Relaxed structures from a DFT study of an adlayer of Cp on Ni-terminated δ-Ni2Si(100) (axes b < a < c)

They can include metastable forms and reference structures, such as a clean host or a free molecule. Learned potentials proposed many of the starting structures, and made any amorphous part.

A slab (C20H20Ni72Si36), relaxed in rev-vdW-DF2 with the first 48 atoms held:
148
Lattice="13.1821 0 0 -5.6624 11.904 0 0 0 25" pbc="T T F"
Ni -0.02 1.707 6
Ni 10.021 3.691 6
Ni 6.881 5.675 6
Ni 3.74 7.659 6
Ni 0.599 9.643 6
Ni -2.542 11.627 6
Ni 4.464 1.849 6.646
Ni 1.323 3.833 6.646
Ni -1.818 5.817 6.646
Ni 8.223 7.801 6.646
Ni 5.083 9.785 6.646
Ni 1.942 11.769 6.646
Si 8.826 1.8 6.872
Si 5.686 3.784 6.872
Si 2.545 5.768 6.872
Si -0.596 7.752 6.872
Si -3.737 9.736 6.872
Si 6.305 11.72 6.872
Si 2.235 1.8 7.232
Si -0.905 3.784 7.232
Si 9.136 5.768 7.232
Si 5.995 7.752 7.232
Si 2.854 9.736 7.232
Si -0.286 11.72 7.232
Ni 11.055 1.849 7.459
Ni 7.914 3.833 7.459
Ni 4.773 5.817 7.459
Ni 1.632 7.801 7.459
Ni -1.508 9.785 7.459
Ni -4.649 11.769 7.459
Ni 6.571 1.707 8.104
Ni 3.43 3.691 8.104
Ni 0.289 5.675 8.104
Ni -2.851 7.659 8.104
Ni 7.19 9.643 8.104
Ni 4.049 11.627 8.104
Ni 3.47 0.277 8.508
Ni 0.33 2.261 8.508
Ni 10.371 4.245 8.508
Ni 7.23 6.229 8.508
Ni 4.09 8.213 8.508
Ni 0.949 10.197 8.508
Ni 12.169 0.135 9.154
Ni 9.028 2.119 9.154
Ni 5.887 4.103 9.154
Ni 2.747 6.087 9.154
Ni -0.394 8.071 9.154
Ni -3.535 10.055 9.154
Si 1.514 4.143 9.243
Si 5.274 10.095 9.243
Si 4.675 2.163 9.332
Si 8.435 8.115 9.332
Si 7.803 0.193 9.352
Si -1.62 6.145 9.352
Si 8.113 4.142 9.733
Si -1.309 10.095 9.733
Si 1.208 0.147 9.778
Si 11.218 2.147 9.788
Si 4.967 6.099 9.778
Si 1.795 8.099 9.788
Ni 5.579 0.132 9.945
Ni 2.425 2.084 9.873
Ni -0.733 4.078 9.881
Ni 9.339 6.084 9.945
Ni 6.185 8.036 9.873
Ni 3.027 10.03 9.881
Ni 3.749 4.188 10.541
Ni 7.509 10.14 10.541
Ni 10.009 0.239 10.561
Ni 6.957 2.288 10.638
Ni 0.586 6.191 10.561
Ni -2.466 8.241 10.638
Ni 0.008 1.752 11.067
Ni 9.969 3.751 11.076
Ni 6.951 5.663 11.057
Ni 3.768 7.703 11.067
Ni 0.546 9.703 11.076
Ni -2.471 11.616 11.057
Ni 1.308 3.813 11.44
Ni 5.067 9.765 11.44
Ni 4.438 1.842 11.574
Ni -1.813 5.8 11.602
Ni 8.198 7.794 11.574
Ni 1.947 11.752 11.602
Si 5.648 3.718 12.049
Si 2.514 5.721 11.983
Si -3.775 9.67 12.049
Si 6.274 11.673 11.983
Si 8.779 1.732 12.178
Si 2.23 1.796 12.18
Ni 11.029 1.846 12.216
Si -0.903 3.776 12.188
Ni 4.781 5.792 12.206
Si -0.643 7.684 12.178
Si 5.99 7.748 12.18
Ni 1.607 7.798 12.216
Si 2.856 9.728 12.188
Ni -4.641 11.744 12.206
Si 9.147 5.796 12.272
Si -0.275 11.748 12.272
Ni 7.909 3.855 12.57
Ni -1.513 9.807 12.57
Ni 3.347 3.749 12.958
Ni 0.401 5.607 12.991
Ni 7.106 9.701 12.958
Ni 4.161 11.559 12.991
Ni 6.567 1.713 13.056
Ni -2.855 7.665 13.056
C 7.661 3.934 14.633
C -1.762 9.886 14.633
C 2.998 4.991 14.66
C 1.727 5.759 14.671
C 6.758 10.943 14.66
C 5.486 11.711 14.671
C 6.533 3.002 14.751
H 5.5 3.334 14.834
H 7.518 5.011 14.767
C -2.89 8.953 14.752
H -3.923 9.285 14.834
H -1.905 10.963 14.767
H 11.135 0.864 14.941
H 3.946 5.468 14.919
H 1.713 6.816 14.941
H 7.705 11.419 14.92
C 2.667 3.624 14.956
C 0.676 4.822 14.96
C 6.427 9.576 14.956
C 4.436 10.774 14.96
C 1.255 3.532 15.09
C 5.014 9.484 15.09
C 7.036 1.758 15.218
C 8.813 3.227 15.154
H 9.819 3.643 15.213
C -2.387 7.709 15.218
C -0.61 9.18 15.154
H 0.396 9.596 15.213
H 0.701 2.613 15.283
H 3.361 2.851 15.293
H -0.338 5.065 15.282
H 4.461 8.565 15.283
H 7.12 8.803 15.293
H 3.422 11.017 15.281
C 8.444 1.938 15.486
C -0.979 7.89 15.486
H 6.429 0.932 15.591
H -2.993 6.884 15.591
H 9.104 1.172 15.884
H -0.318 7.125 15.884

A slab (C20H20Ni72Si36), relaxed in rev-vdW-DF2 with the first 48 atoms held:
148
Lattice="13.1821 0 0 -5.6624 11.904 0 0 0 25" pbc="T T F"
Ni -0.02 1.707 6
Ni 10.021 3.691 6
Ni 6.881 5.675 6
Ni 3.74 7.659 6
Ni 0.599 9.643 6
Ni -2.542 11.627 6
Ni 4.464 1.849 6.646
Ni 1.323 3.833 6.646
Ni -1.818 5.817 6.646
Ni 8.223 7.801 6.646
Ni 5.083 9.785 6.646
Ni 1.942 11.769 6.646
Si 8.826 1.8 6.872
Si 5.686 3.784 6.872
Si 2.545 5.768 6.872
Si -0.596 7.752 6.872
Si -3.737 9.736 6.872
Si 6.305 11.72 6.872
Si 2.235 1.8 7.232
Si -0.905 3.784 7.232
Si 9.136 5.768 7.232
Si 5.995 7.752 7.232
Si 2.854 9.736 7.232
Si -0.286 11.72 7.232
Ni 11.055 1.849 7.459
Ni 7.914 3.833 7.459
Ni 4.773 5.817 7.459
Ni 1.632 7.801 7.459
Ni -1.508 9.785 7.459
Ni -4.649 11.769 7.459
Ni 6.571 1.707 8.104
Ni 3.43 3.691 8.104
Ni 0.289 5.675 8.104
Ni -2.851 7.659 8.104
Ni 7.19 9.643 8.104
Ni 4.049 11.627 8.104
Ni 3.47 0.277 8.508
Ni 0.33 2.261 8.508
Ni 10.371 4.245 8.508
Ni 7.23 6.229 8.508
Ni 4.09 8.213 8.508
Ni 0.949 10.197 8.508
Ni 12.169 0.135 9.154
Ni 9.028 2.119 9.154
Ni 5.887 4.103 9.154
Ni 2.747 6.087 9.154
Ni -0.394 8.071 9.154
Ni -3.535 10.055 9.154
Si 7.799 0.166 9.223
Si -1.631 6.124 9.232
Si 4.662 2.166 9.336
Si 1.525 4.15 9.334
Si 5.3 10.085 9.346
Si 8.404 8.127 9.359
Si 1.189 0.137 9.783
Si 11.251 2.135 9.765
Si 8.095 4.134 9.763
Si 4.949 6.093 9.775
Si 1.828 8.091 9.767
Si -1.337 10.084 9.769
Ni 5.564 0.117 9.885
Ni 2.421 2.094 9.855
Ni -0.713 4.083 9.885
Ni 9.315 6.072 9.89
Ni 3.05 10.029 9.876
Ni 6.172 8.029 9.972
Ni 10.104 0.2 10.58
Ni 6.879 2.233 10.577
Ni 3.731 4.16 10.611
Ni 0.631 6.178 10.578
Ni -2.596 8.221 10.583
Ni 7.516 10.144 10.588
Ni 0.044 1.786 11.049
Ni -2.486 11.731 11.041
Ni 10.08 3.764 11.051
Ni 6.908 5.732 11.068
Ni 3.792 7.706 11.076
Ni 0.638 9.722 11.054
Ni -1.823 5.845 11.43
Ni 1.972 11.773 11.42
Ni 4.49 1.879 11.61
Ni 1.342 3.857 11.605
Ni 8.21 7.794 11.62
Ni 5.085 9.764 11.588
Si 8.864 1.799 11.834
Si -0.615 7.787 11.847
Si 5.719 3.73 12.01
Si 2.486 5.763 12.001
Si 2.231 1.784 12.114
Ni 11.086 1.847 12.239
Si -0.908 3.819 12.182
Ni 4.724 5.731 12.184
Si 9.138 5.79 12.199
Si -3.791 9.648 12.239
Si 2.867 9.741 12.177
Ni -1.536 9.821 12.233
Si -0.246 11.732 12.184
Si 6.27 11.66 12.158
Ni -4.637 11.762 12.227
Ni 7.945 3.822 12.251
Ni 1.613 7.814 12.251
Si 5.998 7.697 12.381
Ni 6.785 1.567 12.991
Ni 0.092 5.785 12.987
Ni -2.704 7.56 12.977
Ni 7.174 9.694 13
Ni 3.899 11.705 12.965
Ni 3.351 3.556 13.244
C 5.752 7.638 14.451
H 4.75 7.232 14.629
C 5.96 9.108 14.604
H 5.136 9.817 14.614
C 7.239 0.533 14.743
C -1.038 5.727 14.74
C -2.277 6.538 14.735
C 2.8 11.602 14.733
C 9.579 0.578 14.935
C 7.662 1.893 14.946
C 0.057 6.633 14.949
C -1.885 7.906 14.927
H 2.195 1.533 14.962
H 4.876 1.813 15.002
C 9.082 1.911 15.024
C 2.738 2.477 14.963
C 4.159 2.627 15.008
C 2.155 3.782 15.009
H 1.091 3.996 15.002
C -0.465 7.953 15.021
H 6.3 0.117 15.113
C 4.454 4.021 15.07
H 5.441 4.469 15.13
H -1.061 4.694 15.091
C 3.216 4.733 15.07
H 3.108 5.813 15.128
H 7.115 5.957 15.121
H 9.961 6.112 15.074
C 6.922 7.03 15.081
C 7.249 9.312 15.145
H 2.769 10.563 15.065
H 10.585 0.282 15.238
H 9.693 2.802 15.162
H -2.536 8.735 15.205
H 0.127 8.858 15.158
H 7.033 2.726 15.258
H 1.06 6.365 15.276
C 7.801 8.009 15.459
H 7.63 10.259 15.526
H 8.776 7.848 15.912

A slab (C20H20Ni72Si36), relaxed in rev-vdW-DF2 with the first 48 atoms held:
148
Lattice="13.1821 0 0 -5.6624 11.904 0 0 0 25" pbc="T T F"
Ni -0.02 1.707 6
Ni 10.021 3.691 6
Ni 6.881 5.675 6
Ni 3.74 7.659 6
Ni 0.599 9.643 6
Ni -2.542 11.627 6
Ni 4.464 1.849 6.646
Ni 1.323 3.833 6.646
Ni -1.818 5.817 6.646
Ni 8.223 7.801 6.646
Ni 5.083 9.785 6.646
Ni 1.942 11.769 6.646
Si 8.826 1.8 6.872
Si 5.686 3.784 6.872
Si 2.545 5.768 6.872
Si -0.596 7.752 6.872
Si -3.737 9.736 6.872
Si 6.305 11.72 6.872
Si 2.235 1.8 7.232
Si -0.905 3.784 7.232
Si 9.136 5.768 7.232
Si 5.995 7.752 7.232
Si 2.854 9.736 7.232
Si -0.286 11.72 7.232
Ni 11.055 1.849 7.459
Ni 7.914 3.833 7.459
Ni 4.773 5.817 7.459
Ni 1.632 7.801 7.459
Ni -1.508 9.785 7.459
Ni -4.649 11.769 7.459
Ni 6.571 1.707 8.104
Ni 3.43 3.691 8.104
Ni 0.289 5.675 8.104
Ni -2.851 7.659 8.104
Ni 7.19 9.643 8.104
Ni 4.049 11.627 8.104
Ni 3.47 0.277 8.508
Ni 0.33 2.261 8.508
Ni 10.371 4.245 8.508
Ni 7.23 6.229 8.508
Ni 4.09 8.213 8.508
Ni 0.949 10.197 8.508
Ni 12.169 0.135 9.154
Ni 9.028 2.119 9.154
Ni 5.887 4.103 9.154
Ni 2.747 6.087 9.154
Ni -0.394 8.071 9.154
Ni -3.535 10.055 9.154
Si 7.796 0.169 9.237
Si -1.622 6.128 9.249
Si 4.657 2.174 9.336
Si 1.536 4.153 9.347
Si 8.421 8.13 9.347
Si 5.292 10.099 9.336
Si 1.212 0.175 9.731
Si 4.968 6.13 9.731
Si 11.252 2.132 9.779
Si 8.085 4.133 9.779
Si 1.827 8.073 9.789
Si -1.347 10.078 9.79
Ni 5.547 0.104 9.876
Ni 2.436 2.117 9.945
Ni -0.713 4.07 9.877
Ni 9.311 6.065 9.877
Ni 6.195 8.069 9.945
Ni 3.041 10.014 9.875
Ni 10.031 0.216 10.542
Ni 6.879 2.208 10.542
Ni 3.794 4.287 10.639
Ni 0.623 6.166 10.559
Ni -2.552 8.172 10.56
Ni 7.572 10.227 10.638
Ni 0.057 1.7 11.06
Ni 10.048 3.734 11.068
Ni 6.84 5.742 11.06
Ni 3.806 7.623 11.076
Ni 0.625 9.685 11.067
Ni -2.604 11.673 11.078
Ni -1.832 5.795 11.444
Ni 1.925 11.743 11.433
Ni 4.467 1.81 11.581
Ni 1.315 3.832 11.593
Ni 8.226 7.793 11.593
Ni 5.045 9.771 11.58
Si 8.799 1.756 11.967
Si -0.634 7.692 12.011
Si 5.64 3.71 12.051
Si 6.256 11.646 12.051
Ni 11.065 1.818 12.204
Si -0.91 3.776 12.178
Ni 7.882 3.831 12.205
Si 2.51 5.698 12.174
Si 9.132 5.761 12.179
Ni 1.633 7.776 12.218
Si -3.786 9.675 12.176
Si 2.842 9.731 12.186
Ni -1.532 9.775 12.219
Si -0.286 11.707 12.187
Si 2.252 1.817 12.272
Si 6.002 7.775 12.272
Ni 4.8 5.814 12.576
Ni -4.666 11.793 12.577
Ni 6.679 1.643 12.965
Ni 0.196 5.724 12.982
Ni -2.766 7.596 12.983
Ni 3.943 11.698 12.965
Ni 3.435 3.683 13.056
Ni 7.181 9.643 13.055
C 9.257 1.085 14.645
C 8.002 1.885 14.644
C 4.971 5.62 14.639
C -4.936 11.869 14.638
C 4.632 4.195 14.745
C -0.253 6.903 14.692
C -1.505 7.699 14.692
C 7.12 10.932 14.749
H 0.578 1.042 14.768
H 5.385 3.413 14.818
H 6.001 5.964 14.776
H 6.084 11.259 14.823
H 10.214 1.542 14.904
H 8.012 2.946 14.9
C 6.93 0.981 14.959
C -0.625 5.54 14.955
C -2.582 6.785 14.956
H 0.698 7.355 14.975
H -1.498 8.753 14.973
C 3.228 11.635 14.958
C -2.038 5.48 15.074
C 1.815 11.582 15.102
C 3.294 4.092 15.214
H 10.566 4.572 15.242
C 3.83 6.337 15.171
H 3.76 7.422 15.241
C 7.623 9.69 15.219
C -3.786 11.166 15.168
H -2.782 11.586 15.233
H 5.935 1.262 15.309
H 0.045 4.733 15.257
H 9.586 7.052 15.26
H 1.24 10.679 15.312
H 3.902 10.85 15.308
C 2.837 5.433 15.498
C -4.153 9.876 15.499
H 2.826 3.18 15.586
H 7.016 8.864 15.589
H 1.86 5.684 15.902
H -3.494 9.112 15.902

A slab (C20H20Ni72Si36), relaxed in rev-vdW-DF2 with the first 48 atoms held:
148
Lattice="13.1821 0 0 -5.6624 11.904 0 0 0 25" pbc="T T F"
Ni -0.02 1.707 6
Ni 10.021 3.691 6
Ni 6.881 5.675 6
Ni 3.74 7.659 6
Ni 0.599 9.643 6
Ni -2.542 11.627 6
Ni 4.464 1.849 6.646
Ni 1.323 3.833 6.646
Ni -1.818 5.817 6.646
Ni 8.223 7.801 6.646
Ni 5.083 9.785 6.646
Ni 1.942 11.769 6.646
Si 8.826 1.8 6.872
Si 5.686 3.784 6.872
Si 2.545 5.768 6.872
Si -0.596 7.752 6.872
Si -3.737 9.736 6.872
Si 6.305 11.72 6.872
Si 2.235 1.8 7.232
Si -0.905 3.784 7.232
Si 9.136 5.768 7.232
Si 5.995 7.752 7.232
Si 2.854 9.736 7.232
Si -0.286 11.72 7.232
Ni 11.055 1.849 7.459
Ni 7.914 3.833 7.459
Ni 4.773 5.817 7.459
Ni 1.632 7.801 7.459
Ni -1.508 9.785 7.459
Ni -4.649 11.769 7.459
Ni 6.571 1.707 8.104
Ni 3.43 3.691 8.104
Ni 0.289 5.675 8.104
Ni -2.851 7.659 8.104
Ni 7.19 9.643 8.104
Ni 4.049 11.627 8.104
Ni 3.47 0.277 8.508
Ni 0.33 2.261 8.508
Ni 10.371 4.245 8.508
Ni 7.23 6.229 8.508
Ni 4.09 8.213 8.508
Ni 0.949 10.197 8.508
Ni 12.169 0.135 9.154
Ni 9.028 2.119 9.154
Ni 5.887 4.103 9.154
Ni 2.747 6.087 9.154
Ni -0.394 8.071 9.154
Ni -3.535 10.055 9.154
Si 7.795 0.169 9.241
Si 4.652 2.174 9.324
Si 1.526 4.138 9.329
Si -1.63 6.111 9.252
Si 8.414 8.118 9.342
Si 5.291 10.102 9.341
Si 4.948 6.127 9.744
Si 1.845 8.105 9.742
Si -1.308 10.098 9.708
Si 1.213 0.149 9.788
Si 11.245 2.143 9.767
Si 8.091 4.144 9.766
Ni 5.555 0.12 9.892
Ni 2.427 2.1 9.948
Ni -0.717 4.078 9.921
Ni 9.318 6.075 9.924
Ni 6.178 8.052 9.901
Ni 3.056 10.028 9.898
Ni 6.869 2.231 10.55
Ni 0.707 6.187 10.536
Ni 10.044 0.215 10.575
Ni 3.778 4.278 10.623
Ni -2.545 8.236 10.557
Ni 7.511 10.144 10.629
Ni 0.632 9.689 11.02
Ni 0.033 1.764 11.065
Ni 10.047 3.76 11.055
Ni 6.846 5.76 11.065
Ni 3.705 7.619 11.143
Ni -2.457 11.553 11.124
Ni 1.931 11.765 11.441
Ni -1.824 5.817 11.477
Ni 4.447 1.824 11.567
Ni 1.313 3.861 11.582
Ni 8.223 7.842 11.618
Ni 5.079 9.77 11.607
Si -0.578 7.739 11.653
Si 8.809 1.818 11.861
Si 5.631 3.715 12.013
Si -3.661 9.691 12.007
Si 6.26 11.694 11.961
Ni 11.042 1.841 12.226
Si -0.911 3.794 12.25
Ni 7.876 3.854 12.21
Si 2.5 5.734 12.172
Si 9.133 5.782 12.246
Si 5.954 7.706 12.169
Si 2.833 9.726 12.188
Ni -4.657 11.727 12.228
Si -0.286 11.716 12.194
Si 2.228 1.794 12.271
Ni 1.551 7.823 12.492
Ni 4.778 5.773 12.603
Ni -1.361 9.687 12.581
Ni 6.685 1.612 12.947
Ni 0.175 5.77 12.905
Ni -2.705 7.589 12.936
Ni 3.384 3.668 13.021
Ni 3.835 11.716 12.988
Ni 7.105 9.567 13.228
C 0.475 7.789 14.441
C -0.34 9 14.413
C -1.712 8.621 14.638
H 0.081 9.975 14.649
C 7.109 0.648 14.726
C 4.897 5.352 14.674
C -0.41 6.67 14.662
C -1.772 7.178 14.745
C 2.665 11.703 14.733
C 4.371 3.983 14.801
H 5.97 5.547 14.769
H 1.515 7.798 14.787
H 12.456 0.057 14.928
C 9.448 0.674 14.931
C 7.549 2.006 14.893
H 4.989 3.091 14.874
C 8.968 2.011 14.986
C 8.068 8.861 15.035
C 5.983 9.859 15.023
H 4.905 9.992 15.046
C 8.257 10.274 14.969
H -3.979 10.811 14.961
C 6.969 10.889 14.96
H 6.162 0.273 15.117
H 9.587 2.897 15.116
H 8.84 8.099 15.068
C 6.666 8.604 15.061
H -2.447 9.302 15.061
H 2.619 10.672 15.09
H 6.932 2.854 15.188
H -0.115 5.749 15.177
C 3.872 6.216 15.222
H 6.205 7.628 15.175
H 10.439 0.38 15.271
C 3.04 4.074 15.274
H -2.552 6.631 15.278
H 3.945 7.301 15.297
H 2.418 3.232 15.577
C 2.765 5.455 15.555
H 1.831 5.836 15.96

A slab (C25H25Ni72Si36), relaxed in rev-vdW-DF2 with the first 48 atoms held:
158
Lattice="13.1821 0 0 -5.6624 11.904 0 0 0 25" pbc="T T F"
Ni -0.02 1.707 6
Ni 10.021 3.691 6
Ni 6.881 5.675 6
Ni 3.74 7.659 6
Ni 0.599 9.643 6
Ni -2.542 11.627 6
Ni 4.464 1.849 6.646
Ni 1.323 3.833 6.646
Ni -1.818 5.817 6.646
Ni 8.223 7.801 6.646
Ni 5.083 9.785 6.646
Ni 1.942 11.769 6.646
Si 8.826 1.8 6.872
Si 5.686 3.784 6.872
Si 2.545 5.768 6.872
Si -0.596 7.752 6.872
Si -3.737 9.736 6.872
Si 6.305 11.72 6.872
Si 2.235 1.8 7.232
Si -0.905 3.784 7.232
Si 9.136 5.768 7.232
Si 5.995 7.752 7.232
Si 2.854 9.736 7.232
Si -0.286 11.72 7.232
Ni 11.055 1.849 7.459
Ni 7.914 3.833 7.459
Ni 4.773 5.817 7.459
Ni 1.632 7.801 7.459
Ni -1.508 9.785 7.459
Ni -4.649 11.769 7.459
Ni 6.571 1.707 8.104
Ni 3.43 3.691 8.104
Ni 0.289 5.675 8.104
Ni -2.851 7.659 8.104
Ni 7.19 9.643 8.104
Ni 4.049 11.627 8.104
Ni 3.47 0.277 8.508
Ni 0.33 2.261 8.508
Ni 10.371 4.245 8.508
Ni 7.23 6.229 8.508
Ni 4.09 8.213 8.508
Ni 0.949 10.197 8.508
Ni 12.169 0.135 9.154
Ni 9.028 2.119 9.154
Ni 5.887 4.103 9.154
Ni 2.747 6.087 9.154
Ni -0.394 8.071 9.154
Ni -3.535 10.055 9.154
Si 1.514 4.146 9.246
Si 7.799 0.178 9.335
Si 4.673 2.171 9.341
Si -1.627 6.147 9.331
Si 8.428 8.105 9.335
Si 5.273 10.075 9.254
Si 4.964 6.113 9.745
Si 1.23 0.174 9.761
Si 11.235 2.155 9.759
Si 8.092 4.136 9.792
Si 1.811 8.092 9.786
Si -1.321 10.081 9.751
Ni 5.567 0.118 9.884
Ni 2.449 2.113 9.884
Ni -0.735 4.09 9.872
Ni 6.186 8.032 9.921
Ni 3.033 10.025 9.91
Ni 9.324 6.073 9.951
Ni 10.016 0.243 10.521
Ni 7.563 10.148 10.501
Ni 6.895 2.215 10.634
Ni 3.78 4.252 10.609
Ni 0.58 6.198 10.559
Ni -2.489 8.229 10.626
Ni 0.008 1.752 11.006
Ni 3.814 7.671 11.048
Ni 10.058 3.705 11.086
Ni 6.853 5.757 11.093
Ni 0.579 9.707 11.057
Ni -2.503 11.649 11.077
Ni 1.293 3.814 11.43
Ni 5.104 9.742 11.483
Ni 4.499 1.872 11.606
Ni -1.837 5.812 11.567
Ni 8.207 7.828 11.605
Ni 1.962 11.756 11.603
Si 6.307 11.697 11.737
Si 8.846 1.747 11.973
Si 5.634 3.809 11.986
Si 2.49 5.74 11.986
Si -3.759 9.708 12.047
Si -0.295 11.686 12.144
Si 2.237 1.809 12.179
Si -0.908 3.777 12.176
Ni 7.888 3.818 12.243
Si -0.626 7.665 12.173
Ni 1.629 7.813 12.201
Si 2.92 9.718 12.245
Si 9.112 5.796 12.283
Si 6.022 7.769 12.327
Ni -4.645 11.804 12.321
Ni 11.08 1.807 12.35
Ni 4.71 5.787 12.521
Ni -1.51 9.784 12.538
Ni 7.18 9.837 12.906
Ni 4.196 11.566 12.941
Ni 3.202 3.709 12.996
Ni 0.34 5.57 12.964
Ni -2.834 7.642 13.031
Ni 6.572 1.555 13.207
C 11.507 0.512 14.121
C 7.143 11.655 14.125
H 0.564 0.341 14.229
H 11.552 1.62 14.242
C 5.533 7.429 14.309
H 5.047 8.414 14.333
H 3.544 6.422 14.622
C -1.858 9.816 14.605
C 4.625 6.316 14.675
H -2.143 10.868 14.695
C 2.259 4.049 14.802
H 7.116 3.966 14.837
C 1.305 5.186 14.776
C -2.872 8.768 14.775
C 7.874 1.859 14.929
H 8.949 2.016 14.898
C 6.904 2.902 14.879
H -3.929 8.987 14.89
C 6.923 10.469 14.928
C 4.909 11.628 14.904
C 7.189 0.612 15.029
C 5.61 2.297 14.965
H 4.655 2.811 14.966
H 1.607 6.208 15.011
H 7.662 7.781 14.973
C 5.786 0.887 15.057
C 0.015 4.66 15.052
C 6.747 7.209 15.079
C -0.626 9.258 15.118
H 0.335 9.77 15.14
H 1.979 11.529 15.073
H 4.998 0.155 15.196
C 1.479 2.9 15.207
C 0.15 3.256 15.32
H 3.233 4.219 15.272
H -0.879 5.243 15.268
C -2.221 7.603 15.251
H 9.685 0.118 15.398
H 1.898 1.912 15.402
H 7.711 9.897 15.416
C 5.589 10.481 15.387
C -0.839 7.939 15.476
H -0.663 2.6 15.622
H -2.723 6.703 15.605
C 5.287 5.555 15.651
C 6.59 6.077 15.854
H -0.08 7.258 15.851
H 5.162 9.757 16.08
H 4.868 4.726 16.217
H 7.345 5.653 16.517

A slab (C25H25Ni72Si36), relaxed in rev-vdW-DF2 with the first 48 atoms held:
158
Lattice="13.1821 0 0 -5.6624 11.904 0 0 0 25" pbc="T T F"
Ni -0.02 1.707 6
Ni 10.021 3.691 6
Ni 6.881 5.675 6
Ni 3.74 7.659 6
Ni 0.599 9.643 6
Ni -2.542 11.627 6
Ni 4.464 1.849 6.646
Ni 1.323 3.833 6.646
Ni -1.818 5.817 6.646
Ni 8.223 7.801 6.646
Ni 5.083 9.785 6.646
Ni 1.942 11.769 6.646
Si 8.826 1.8 6.872
Si 5.686 3.784 6.872
Si 2.545 5.768 6.872
Si -0.596 7.752 6.872
Si -3.737 9.736 6.872
Si 6.305 11.72 6.872
Si 2.235 1.8 7.232
Si -0.905 3.784 7.232
Si 9.136 5.768 7.232
Si 5.995 7.752 7.232
Si 2.854 9.736 7.232
Si -0.286 11.72 7.232
Ni 11.055 1.849 7.459
Ni 7.914 3.833 7.459
Ni 4.773 5.817 7.459
Ni 1.632 7.801 7.459
Ni -1.508 9.785 7.459
Ni -4.649 11.769 7.459
Ni 6.571 1.707 8.104
Ni 3.43 3.691 8.104
Ni 0.289 5.675 8.104
Ni -2.851 7.659 8.104
Ni 7.19 9.643 8.104
Ni 4.049 11.627 8.104
Ni 3.47 0.277 8.508
Ni 0.33 2.261 8.508
Ni 10.371 4.245 8.508
Ni 7.23 6.229 8.508
Ni 4.09 8.213 8.508
Ni 0.949 10.197 8.508
Ni 12.169 0.135 9.154
Ni 9.028 2.119 9.154
Ni 5.887 4.103 9.154
Ni 2.747 6.087 9.154
Ni -0.394 8.071 9.154
Ni -3.535 10.055 9.154
Si 1.514 4.141 9.225
Si 7.796 0.181 9.332
Si 4.675 2.172 9.338
Si -1.625 6.144 9.335
Si 5.273 10.069 9.276
Si 8.416 8.103 9.364
Si 1.219 0.191 9.716
Si 11.253 2.169 9.706
Si 8.106 4.113 9.786
Si 4.968 6.111 9.767
Si 1.817 8.107 9.76
Si -1.341 10.079 9.777
Ni 5.563 0.119 9.877
Ni 2.448 2.113 9.886
Ni -0.728 4.1 9.885
Ni 9.329 6.058 9.901
Ni 3.041 10.047 9.918
Ni 6.184 8.035 9.972
Ni 7.583 10.163 10.518
Ni 10.023 0.291 10.554
Ni 6.901 2.215 10.637
Ni 3.786 4.211 10.616
Ni 0.592 6.201 10.571
Ni -2.564 8.178 10.635
Ni 0.009 1.772 11.005
Ni 3.78 7.732 11.009
Ni 10.119 3.653 11.132
Ni 6.951 5.76 11.054
Ni 0.641 9.752 11.059
Ni -2.596 11.707 11.109
Ni 1.324 3.852 11.417
Ni 5.081 9.768 11.525
Ni 4.486 1.868 11.604
Ni -1.831 5.846 11.604
Si 6.321 11.737 11.648
Ni 1.969 11.835 11.614
Ni 8.256 7.848 11.674
Si 2.536 5.788 11.913
Si -0.588 7.724 11.938
Si 8.922 1.772 12.009
Si 5.665 3.763 11.997
Si -3.806 9.813 12.018
Si -0.314 11.696 12.13
Si 2.221 1.836 12.172
Si -0.877 3.8 12.172
Ni 7.916 3.794 12.243
Si 9.119 5.754 12.181
Ni 1.634 7.826 12.216
Ni -1.546 9.768 12.219
Si 2.874 9.766 12.236
Ni 4.768 5.813 12.254
Si 6.034 7.788 12.37
Ni -4.734 11.871 12.523
Ni 11.218 1.794 12.601
Ni 7.102 9.848 12.899
Ni 4.229 11.584 12.934
Ni 3.174 3.759 13.039
Ni 0.449 5.558 12.993
Ni 6.481 1.597 13.248
Ni -2.826 7.601 13.239
H 4.603 6.048 13.94
C 5.372 6.91 14.09
C 12.277 1.212 14.43
C 13.115 0.015 14.458
C 10.909 0.815 14.629
H 7.152 5.629 14.612
H 3.832 8.498 14.579
H -0.51 2.19 14.679
C 1.878 3.509 14.668
C 0.691 4.411 14.669
C 6.577 10.789 14.653
C 5.208 11.274 14.73
H -0.44 8.405 14.837
H 0.951 0.037 14.866
H 1.763 2.445 14.886
C 6.467 6.409 14.942
C 4.707 7.942 14.913
C -1.487 8.123 14.915
C -2.594 9.03 14.917
H -2.531 10.115 14.873
H 8.27 0.108 15.033
C 6.062 0.445 14.982
C 7.442 0.81 15.03
H 10.152 1.481 15.039
C 5.285 1.646 15.014
H 4.199 1.698 14.998
H -0.286 4.03 14.975
C -2.002 6.799 15.048
H 0.013 11.331 14.989
C 7.521 2.232 15.071
C 6.188 2.748 15.061
H 8.425 2.833 15.128
H 5.928 3.802 15.106
C 2.992 4.288 15.123
C 1.163 5.703 15.092
H -1.432 5.879 15.093
C 9.759 6.885 15.129
C -3.789 8.262 15.05
H 8.38 8.64 15.1
H 6.866 9.869 15.176
H 9.086 6.05 15.289
H 4.438 10.711 15.26
C 2.544 5.611 15.362
H 0.55 6.536 15.426
H 3.929 3.891 15.508
H 3.16 6.423 15.739
C 6.445 7.079 16.134
C 5.357 8.033 16.113
H 5.108 8.715 16.927
H 7.135 6.937 16.966
